Relaxed structures from a DFT study of the gas-phase ligand exchange SiH3N(CH3)2 + Al(N(CH3)2)3 → SiH2(N(CH3)2)2 + AlH(N(CH3)2)2

They can include metastable forms and fragments. Learned potentials proposed many of the starting structures.

A free molecule (4 C, 14 H, 2 N and 1 Si atoms, singlet), relaxed in ωB97X-D3(BJ):
21
pbc="F F F"
C 1.126 1.646 -1.878
H 0.588 2.222 -2.656
H 1.819 2.343 -1.37
H 1.73 0.877 -2.383
N 0.222 1.032 -0.929
C -0.59 1.976 -0.188
H 0.042 2.68 0.386
H -1.232 1.443 0.53
H -1.241 2.578 -0.852
Si -0.126 -0.645 -0.892
H 0.979 -1.257 -1.688
H -1.427 -1.052 -1.501
N -0.253 -1.171 0.734
C -1.218 -2.149 1.188
H -0.752 -3.133 1.394
H -1.999 -2.298 0.428
H -1.711 -1.815 2.121
C 0.796 -0.883 1.692
H 1.474 -0.114 1.292
H 1.397 -1.782 1.934
H 0.374 -0.498 2.639

The reactants' complex (1 Al, 8 C, 27 H, 4 N and 1 Si atoms, singlet), relaxed in ωB97X-D3(BJ):
41
pbc="F F F"
C 0.715 -0.535 2.56
H 1.554 -0.459 3.27
H 0.526 -1.595 2.351
H -0.19 -0.11 3.02
N 1.023 0.184 1.31
C 1.381 1.584 1.628
H 2.313 1.614 2.219
H 0.577 2.058 2.208
H 1.518 2.163 0.707
Si 2.458 -0.58 0.407
H 3.275 -0.714 1.686
H 3.425 0.257 -0.357
H 2.294 -2.021 0.084
Al -0.317 0.002 -0.134
C -2.768 -1.392 0.054
H -3.256 -1.691 1.005
H -3.176 -2.055 -0.737
H -3.088 -0.364 -0.177
N -1.324 -1.469 0.134
C -0.878 -2.813 0.412
H 0.22 -2.873 0.458
H -1.21 -3.534 -0.365
H -1.268 -3.193 1.381
C -1.933 2.129 0.794
H -1.73 3.213 0.92
H -3.034 2.02 0.687
H -1.66 1.632 1.74
N -1.209 1.558 -0.32
C -1.644 2.104 -1.585
H -1.436 3.191 -1.667
H -1.131 1.609 -2.424
H -2.735 1.973 -1.749
C 1.182 -1.384 -2.193
H 0.791 -2.274 -1.685
H 0.566 -1.207 -3.092
H 2.214 -1.605 -2.526
N 1.159 -0.225 -1.3
C 1.608 0.961 -2.032
H 2.672 0.87 -2.318
H 1.021 1.11 -2.954
H 1.497 1.866 -1.418
